Relaxed structures: amorphous Ni50B35W15

A learned potential made each cell by melting and quenching, and DFT then relaxed it at 0 K.

A cell of the glass, with its volume free (B34Ni49W15), relaxed in r2SCAN:
98
Lattice="9.8429 0 0 0 9.8429 0 0 0 9.8429" pbc="T T T"
Ni 4.618 4.853 0.114
W 3.465 8.5 0.117
W 9.641 5.774 0.175
W 9.614 3.032 0.327
W 1.523 0.505 0.425
B 1.76 6.758 0.702
Ni 2.131 4.56 0.934
Ni 7.534 1.52 1.083
B 8.617 9.528 1.111
B 3.36 6.208 1.235
Ni 5.248 6.86 1.224
B 7.997 4.405 1.293
B 6.282 4.86 1.302
Ni 5.428 3 1.391
W 6.438 8.985 1.65
Ni 3.76 1.09 1.688
B 3.504 3.322 1.943
Ni 1.711 2.426 1.976
W 0.561 8.376 1.961
B 5.669 1.141 2.109
B 2.827 9.187 2.067
W 7.749 6.554 2.202
B 8.29 2.726 2.403
Ni 9.582 1.147 2.467
Ni 1.733 6.09 2.609
W 9.805 4.245 2.744
Ni 4.517 4.976 2.674
B 8.363 8.989 2.745
Ni 3.574 7.456 2.88
B 5.643 7.354 3.129
Ni 6.99 4.072 3.151
B 9.698 6.555 3.183
Ni 2.396 3.95 3.631
W 1.924 0.382 3.708
W 7.189 1.117 3.669
W 4.663 9.538 3.696
W 4.672 2.424 3.854
B 0.874 2.454 3.909
B 6.585 6.077 4.074
Ni 7.073 8.338 4.266
B 0.779 5.694 4.386
Ni 1.072 7.67 4.358
Ni 9.289 9.487 4.495
Ni 8.78 2.718 4.603
Ni 8.49 5.515 4.555
B 2.199 2.385 4.994
B 6.567 2.916 4.973
Ni 5.006 6.973 5.002
Ni 5.61 4.654 5.145
Ni 2.704 5.976 5.057
Ni 3.053 8.475 5.386
Ni 5.969 0.541 5.712
Ni 3.531 1.097 5.706
Ni 3.471 3.674 5.712
B 1.217 9.12 5.729
Ni 0.734 1.248 5.875
W 0.766 4.12 5.891
Ni 8.871 7.379 5.927
B 4.901 8.728 5.947
B 8.592 0.91 5.963
B 7.048 6.074 5.959
B 7.87 9.132 5.974
B 7.435 2.104 6.263
B 4.145 5.495 6.348
Ni 7.759 4.088 6.422
Ni 6.557 7.896 6.752
Ni 5.602 2.687 6.906
Ni 1.438 7.282 6.876
B 2.306 5.419 6.989
Ni 9.584 9.249 7.203
Ni 4.057 7.321 7.305
Ni 2.168 2.208 7.453
Ni 9.179 2.386 7.495
Ni 5.785 5.428 7.533
Ni 7.3 0.414 7.645
Ni 2.149 9.525 7.605
Ni 4.561 9.759 7.591
B 0.49 5.682 7.654
Ni 8.201 5.98 7.72
B 4.054 2.002 7.934
Ni 3.684 4.175 7.878
B 9.56 7.323 7.946
B 0.728 1.002 8.042
B 9.263 4.294 8.05
Ni 1.375 4.103 8.533
B 3.284 0.752 8.939
B 5.059 3.192 8.88
Ni 2.736 6.153 8.932
B 4.869 6.613 8.997
Ni 5.924 8.322 9.022
W 7.234 3.603 9.148
Ni 1.046 8.046 9.2
Ni 9.076 0.732 9.266
W 5.498 1.12 9.5
Ni 6.874 6.083 9.626
Ni 8.449 8.008 9.569
B 7.344 9.694 9.576
Ni 3.164 2.648 9.772

A cell of the glass, with its volume free (B36Ni51W15), relaxed in r2SCAN:
102
Lattice="9.9407 0 0 0 9.9407 0 0 0 9.9407" pbc="T T T"
Ni 0.632 6.072 0.059
B 9.003 7.561 0.177
Ni 7.947 1.505 0.434
Ni 3.279 2.927 0.448
B 1.535 3.935 0.52
Ni 2.965 5.316 0.835
Ni 4.712 0.812 0.911
W 0.71 1.694 0.937
B 8.746 5.49 0.903
B 5.761 8.919 0.949
B 6.076 2.296 0.982
Ni 4.909 6.802 1.233
Ni 8.936 9.456 1.189
Ni 5.168 4.285 1.325
B 2.538 9.79 1.502
Ni 6.998 5.99 1.789
W 2.358 7.464 1.797
B 3.065 1.52 1.956
W 7.623 3.513 2.04
Ni 0.389 4.644 2.029
B 0.874 9.299 2.088
B 8.797 1.345 2.252
W 9.676 7.338 2.347
Ni 7.147 8.292 2.415
Ni 4.537 8.868 2.547
W 6.728 0.646 2.574
B 3.89 5.533 2.562
Ni 4.867 2.386 2.691
B 8.604 5.417 2.771
W 2.575 3.617 2.855
B 5.761 7.089 3.11
Ni 1.641 0.888 3.276
Ni 9.905 2.634 3.282
Ni 9.355 9.864 3.719
B 8.074 1.99 3.816
W 5.832 4.741 3.776
B 3.295 1.705 3.861
Ni 1.647 5.941 3.892
B 6.31 2.351 4.033
Ni 4 6.949 3.992
Ni 7.618 6.614 4.118
W 1.974 8.549 4.092
B 0.676 4.218 4.186
B 3.559 5.023 4.246
Ni 4.856 0.608 4.383
Ni 8.452 4.286 4.445
B 7.934 8.652 4.484
Ni 5.906 8.41 4.714
Ni 9.711 7.514 5.002
Ni 7.194 0.645 5.145
Ni 1.731 2.639 5.078
W 4.283 3.113 5.221
B 0.826 0.475 5.286
B 4.565 5.539 5.625
Ni 2.815 0.625 5.651
W 9.362 2.221 5.748
B 1.666 6.837 5.682
Ni 6.823 3.013 5.803
B 8.476 5.893 5.774
B 4.215 9.132 5.755
Ni 0.346 5.266 5.865
Ni 2.658 4.943 6.095
Ni 6.61 5.409 6.226
Ni 9.039 9.614 6.168
Ni 3.491 7.342 6.342
Ni 7.692 7.65 6.443
Ni 1.316 8.751 6.477
Ni 5.271 0.716 6.86
B 5.167 6.461 7.033
B 5.392 2.609 7.099
Ni 8.537 4.232 7.143
B 7.046 9.57 7.11
B 9.657 7.947 7.227
Ni 0.977 3.412 7.27
Ni 5.481 8.362 7.42
Ni 4.724 4.444 7.475
Ni 3.291 2.29 7.604
Ni 1.377 6.739 7.727
Ni 3.225 9.345 7.714
W 0.868 0.943 7.77
W 7.88 1.584 7.771
B 6.721 3.571 7.867
B 0.317 5.117 8.023
B 6.667 6.856 7.992
Ni 8.753 6.474 8.392
Ni 8.549 8.955 8.52
Ni 2.417 4.641 8.64
B 4.419 0.596 8.731
Ni 4.202 6.501 8.752
B 1.74 2.694 9.019
Ni 6.263 0.023 9.146
Ni 5.287 2.531 9.092
B 9.344 0.626 9.337
B 4.331 4.588 9.448
W 6.602 5.175 9.366
B 7.218 3.054 9.499
W 9.387 3.662 9.539
B 2.454 7.032 9.472
Ni 2.654 0.817 9.561
W 1.073 8.79 9.693
Ni 6.969 7.691 9.882
Ni 3.918 8.646 9.937

A cell of the glass, with its volume free (B34Ni49W15), relaxed in r2SCAN:
98
Lattice="9.8928 0 0 0 9.8928 0 0 0 9.8928" pbc="T T T"
Ni 2.657 8.69 0.215
Ni 4.912 2.75 0.328
Ni 7.228 3.614 0.326
Ni 9.768 2.704 0.542
B 4.147 7.235 0.497
Ni 6.721 1.129 0.617
Ni 1.269 0.76 0.728
W 9.649 5.974 0.666
B 5.979 7.017 0.852
Ni 5.315 8.924 1.036
B 2.026 2.553 1.194
Ni 2.208 6.426 1.177
Ni 8.904 0.501 1.364
W 3.632 0.93 1.453
B 5.638 4.136 1.548
B 8.181 2.297 1.708
Ni 1.289 4.244 1.824
Ni 7.058 5.542 1.753
Ni 4.468 5.726 1.846
W 8.296 7.839 2.044
W 1.072 8.658 2.296
Ni 3.575 7.941 2.465
W 3.736 3.302 2.583
Ni 6.539 2.652 2.67
B 8.804 5.754 2.675
Ni 9.026 3.83 2.788
B 2.663 5.264 2.759
B 4.692 9.504 2.892
W 6.892 0.001 3.025
Ni 1.396 1.879 2.995
Ni 5.919 7.352 2.963
B 9.149 9.562 3.154
W 0.799 6.38 3.611
Ni 8.902 1.589 3.653
Ni 5.928 4.764 3.675
Ni 2.761 9.878 3.816
Ni 4.894 1.353 3.94
B 0.625 0.137 4.064
B 2.716 7.845 4.219
B 2.934 1.941 4.383
W 3.931 5.983 4.419
W 1.815 4.016 4.511
B 6.898 8.163 4.483
B 7.019 1.601 4.626
B 5.946 3.043 4.614
W 7.863 6.116 4.578
Ni 4.734 8.546 4.675
Ni 8.798 8.635 4.921
Ni 7.866 3.545 4.99
B 9.8 2.9 5.154
Ni 4.156 3.236 5.293
Ni 1.31 8.532 5.335
Ni 1.234 1.416 5.481
B 9.849 6.951 5.693
Ni 6.472 9.856 5.682
Ni 9.734 4.848 5.88
Ni 8.682 1.42 6.04
B 3.31 7.856 5.954
Ni 3.814 0.913 6.1
Ni 1.896 6.315 6.084
B 3.243 4.748 6.172
Ni 5.967 4.729 6.192
Ni 6.303 7.42 6.275
B 0.04 9.748 6.278
Ni 6.306 2.246 6.529
B 7.86 4.662 6.708
B 4.696 8.935 6.755
Ni 4.285 6.284 6.913
Ni 8.505 6.554 7.127
W 1.788 3.341 7.205
Ni 8.329 9.236 7.446
Ni 2.784 9.098 7.475
Ni 0.608 8.032 7.573
B 6.267 9.11 7.612
B 2.845 1.458 7.786
W 4.366 3.188 7.808
B 6.787 3.867 8.031
B 3.027 5.068 7.956
B 7.211 7.655 8.025
W 0.651 0.875 8.118
Ni 0.959 5.716 8.206
B 6.969 0.636 8.327
Ni 8.206 2.158 8.447
B 0.064 2.955 8.432
Ni 8.733 4.525 8.511
W 4.732 0.53 8.675
B 6.229 2.231 8.715
Ni 5.265 7.699 8.695
Ni 3.008 6.804 8.79
B 8.608 0.366 9.245
B 2.598 0.555 9.22
W 5.197 5.228 9.283
B 1.213 7.337 9.443
B 0.775 4.21 9.458
Ni 7.461 6.422 9.455
Ni 7.297 8.805 9.665
Ni 2.807 4.121 9.815
Ni 9.722 8.63 9.843

A cell of the glass, with its volume free (B36Ni51W15), relaxed in r2SCAN:
102
Lattice="9.961 0 0 0 9.961 0 0 0 9.961" pbc="T T T"
B 6.416 7.711 0.094
Ni 4.752 3.896 0.304
B 0.013 9.309 0.269
B 7.029 0.679 0.384
B 9.922 3.034 0.392
Ni 2.718 2.296 0.558
Ni 8.008 8.895 0.551
Ni 9.048 1.204 0.738
B 6.729 4.44 0.752
B 1.251 8.097 0.792
B 3.832 0.597 0.881
Ni 1.314 4.332 0.914
Ni 7.719 6.26 0.99
Ni 5.565 9.443 0.984
Ni 1.677 0.192 1.128
Ni 3.336 8.462 1.175
Ni 6.861 2.454 1.335
B 9.584 8.002 1.499
Ni 5.576 7.208 1.817
W 8.7 3.985 2.037
Ni 4.56 2.382 2.13
B 1.814 5.813 2.14
B 2.948 1.178 2.335
Ni 9.759 6.184 2.382
W 0.843 2.259 2.489
Ni 7.201 0.352 2.566
Ni 1.463 7.792 2.644
Ni 2.898 4.134 2.707
W 5.712 4.77 2.651
Ni 3.553 6.525 2.689
Ni 9.717 9.801 2.704
B 8.565 1.769 2.847
Ni 8.03 7.921 2.81
B 5.967 8.766 2.894
B 7.723 5.888 3.016
B 0.784 4.497 3.115
Ni 4.815 0.425 3.314
Ni 2.393 9.751 3.751
W 6.573 2.527 3.942
B 4.502 3.3 3.93
Ni 2.923 2.113 4.091
B 7.425 4.551 4.151
Ni 1.768 5.888 4.234
B 4.715 6.143 4.233
Ni 4.54 8.244 4.246
B 8.966 8.914 4.246
B 2.59 7.764 4.31
B 7.03 8.976 4.319
Ni 9.049 2.982 4.443
Ni 6.589 6.912 4.38
B 0.871 1.872 4.71
W 9.213 5.683 4.801
Ni 8.101 0.671 4.855
Ni 0.594 7.807 4.861
Ni 3.462 4.463 5.046
B 3.864 0.57 5.09
Ni 0.425 0.106 5.304
Ni 1.234 3.727 5.258
Ni 5.694 4.927 5.554
Ni 3.638 6.651 5.773
Ni 4.575 2.409 5.871
Ni 5.837 9.671 5.964
B 7.305 6.149 6.138
W 8.22 8.206 6.179
Ni 7.762 4.056 6.255
W 2.782 8.977 6.297
Ni 2.117 1.646 6.389
Ni 6.837 1.956 6.384
B 9.771 4.299 6.472
B 2.776 3.564 6.605
W 9.475 2.037 6.802
B 0.494 8.489 6.751
B 4.113 0.674 6.873
W 1.403 6.193 6.929
B 7.715 0.322 6.961
Ni 5.722 7.129 7.036
B 0.982 0.208 7.235
Ni 8.868 5.769 7.413
B 4.659 8.911 7.539
B 6.648 5.31 7.555
B 5.41 1.534 7.748
B 3.398 7.259 7.719
W 3.994 5.067 7.812
B 9.646 7.561 7.946
Ni 5.957 3.474 8.092
Ni 3.565 2.575 8.198
W 1.102 3.951 8.282
Ni 9.211 9.603 8.264
Ni 6.407 9.432 8.457
Ni 7.565 1.622 8.669
Ni 7.724 7.322 8.665
W 1.652 8.463 8.701
Ni 3.555 0.156 8.829
Ni 1.127 1.192 8.939
B 9.44 2.286 8.929
W 8.206 4.111 9.194
Ni 4.63 7.848 9.233
Ni 5.955 5.775 9.377
B 2.941 4.017 9.589
W 0.032 6.305 9.726
Ni 5.296 1.554 9.75
W 2.73 6.245 9.878

A cell of the glass, with its volume free (B34Ni49W15), relaxed in r2SCAN:
98
Lattice="9.8522 0 0 0 9.8522 0 0 0 9.8522" pbc="T T T"
B 0.75 0.154 0.095
Ni 4.61 5.832 0.093
Ni 9.599 1.976 0.228
B 7.927 5.241 0.528
W 8.459 9.301 0.524
Ni 2.807 4.27 0.639
B 5.527 9.107 0.625
B 2.396 6.293 0.67
B 4.8 3.939 0.912
Ni 7.667 3.326 0.975
Ni 4.001 0.91 1.144
Ni 1.917 2.035 1.141
B 6.288 5.229 1.157
Ni 8.855 6.935 1.23
Ni 1.18 8.066 1.176
Ni 3.783 7.947 1.274
W 0.362 4.9 1.417
B 2.165 9.824 1.469
W 6.725 1.018 1.756
B 3.749 2.899 2.091
W 6.563 7.845 2.236
Ni 0.312 0.405 2.29
B 4.962 9.438 2.322
Ni 5.805 3.539 2.504
B 9.295 8.41 2.491
Ni 9.684 2.817 2.561
Ni 4.974 5.868 2.579
Ni 2.488 6.12 2.618
W 7.847 5.22 2.887
B 8.123 9.581 2.868
B 7.645 2.868 2.951
Ni 2.161 3.697 3.078
Ni 0.324 6.875 3.168
B 4.407 7.975 3.194
Ni 2.28 8.623 3.185
Ni 4.671 1.401 3.308
W 2.351 1.246 3.529
B 6.379 1.979 3.953
Ni 8.298 1.347 4.197
B 8.774 3.439 4.185
Ni 4.289 3.799 4.21
Ni 0.301 4.807 4.24
B 5.863 5.16 4.217
B 3.376 7.138 4.348
Ni 8.261 8.03 4.25
W 6.243 9.549 4.341
Ni 5.447 7.047 4.614
Ni 0.513 9.703 4.722
Ni 0.665 2.399 4.863
Ni 6.844 3.59 4.895
Ni 3.808 9.205 4.92
Ni 2.709 5.286 5.042
B 9.474 6.584 4.972
Ni 1.563 7.361 5.156
B 2.638 3.094 5.258
Ni 7.577 5.903 5.354
W 4.727 2.064 5.86
B 1.257 4.028 5.896
Ni 2.389 1.147 6.071
Ni 7.992 0.017 6.211
B 9.168 1.592 6.235
Ni 8.95 3.656 6.17
Ni 5.414 5.077 6.332
Ni 9.443 8.027 6.412
B 6.015 0.366 6.458
Ni 3.803 7.067 6.454
B 0.565 0.274 6.63
Ni 0.415 5.668 6.567
W 6.307 7.913 6.732
B 7.375 4.593 6.888
Ni 2.03 8.77 7.022
B 1.851 6.773 7.115
Ni 4.219 9.83 7.247
W 7.067 2.332 7.256
W 3.037 4.331 7.339
W 0.868 2.621 7.646
Ni 8.163 6.265 7.624
B 5.003 3.263 7.697
B 4.998 6.337 7.996
B 8.19 8.453 8.025
B 1.576 0.548 8.121
Ni 9.245 0.529 8.217
W 6.593 0.058 8.565
Ni 3.248 1.93 8.598
Ni 6.33 4.68 8.624
Ni 8.748 3.98 8.701
Ni 2.837 6.911 8.746
Ni 1.151 5.2 8.817
W 0.305 7.714 8.765
Ni 4.721 8.145 8.845
B 4.296 3.838 9.143
B 4.519 0.365 9.205
B 9.151 5.879 9.359
Ni 2.627 9.394 9.41
B 7.715 1.768 9.492
Ni 5.646 2.369 9.524
W 6.875 7.156 9.516
B 1.051 3.43 9.688

A cell of the glass, with its volume free (B36Ni51W15), relaxed in r2SCAN:
102
Lattice="9.9774 0 0 0 9.9774 0 0 0 9.9774" pbc="T T T"
Ni 3.208 9.752 0.033
Ni 4.386 1.913 0.166
B 1.093 2.712 0.156
W 3.281 7.132 0.328
B 8.225 7.854 0.421
Ni 9.193 2.066 0.451
Ni 7.859 9.86 0.634
Ni 9.356 6.293 0.691
B 8.821 4.339 0.88
B 1.012 7.402 0.894
Ni 6.77 2.233 1.009
Ni 1.17 0.689 1.108
Ni 5.547 0.255 1.382
Ni 7.055 4.944 1.411
Ni 2.552 2.62 1.604
Ni 0.515 3.844 1.778
B 3.418 5.317 1.846
Ni 4.696 3.72 1.875
Ni 9.621 8.431 2.02
Ni 4.545 8.4 2.13
Ni 2.124 8.576 2.102
Ni 1.594 6.115 2.245
Ni 5.171 6.121 2.177
W 7.063 7.785 2.299
B 7.17 0.654 2.423
Ni 9.171 0.785 2.503
W 3.466 0.742 2.769
W 8.212 3.153 2.789
B 3.393 6.963 2.794
Ni 9.059 5.934 3.019
B 1.078 9.832 3.186
Ni 1.145 1.89 3.425
Ni 5.859 1.873 3.435
Ni 2.63 4.207 3.404
B 8.104 9.354 3.416
B 6.916 5.961 3.486
Ni 6.058 9.445 3.832
B 4.331 3.133 3.915
Ni 6.146 4.218 3.895
B 7.934 1.358 4.15
B 1.041 5.646 4.078
Ni 0.063 3.968 4.158
Ni 0.816 7.81 4.211
Ni 3.48 8.615 4.199
B 8.09 4.946 4.435
Ni 5.325 6.967 4.478
Ni 2.777 6.406 4.575
B 9.476 2.121 4.724
W 7.95 7.655 4.873
Ni 2.018 0.245 5.016
W 9.542 9.935 4.974
Ni 4.453 0.684 5.119
B 6.507 0.996 5.165
Ni 2.86 2.502 5.153
Ni 4.295 4.802 5.348
Ni 7.867 3.097 5.436
Ni 9.633 5.887 5.47
B 0.838 1.633 5.886
Ni 1.723 4.628 5.858
B 3.666 7.603 5.9
Ni 5.434 2.737 5.987
B 0.12 3.214 6.022
B 9.861 7.847 6.004
W 6.761 5.374 6.211
B 3.292 9.319 6.187
B 7.093 9.58 6.163
B 4.991 6.692 6.453
B 3.464 3.599 6.626
B 5.897 0.835 6.726
Ni 1.759 7.802 6.738
Ni 9.063 4.353 7.233
Ni 6.751 7.74 7.154
Ni 8.826 9.157 7.169
B 7.191 3.429 7.279
Ni 1.199 0.184 7.364
W 3.75 1.144 7.567
W 8.975 1.699 7.638
B 0.88 5.344 7.574
Ni 9.286 6.815 7.609
W 1.6 2.87 7.745
W 3.236 5.729 7.662
W 4.255 8.366 7.926
B 5.608 6.263 8.036
Ni 6.114 2.103 8.336
B 6.167 4.489 8.297
Ni 6.789 9.843 8.29
Ni 4.265 3.546 8.395
B 2.138 8.463 8.631
B 8.009 8.185 8.747
Ni 1.189 6.674 9.002
B 0.692 1.232 9.117
Ni 7.433 6.12 9.05
B 5.067 0.151 9.33
Ni 7.724 3.647 9.28
B 7.666 1.438 9.371
Ni 0.146 4.394 9.368
W 0.115 8.969 9.434
B 2.476 1.754 9.599
Ni 5.066 5.391 9.76
W 2.579 4.491 9.946
W 5.871 7.945 9.926
B 5.684 3.534 9.966
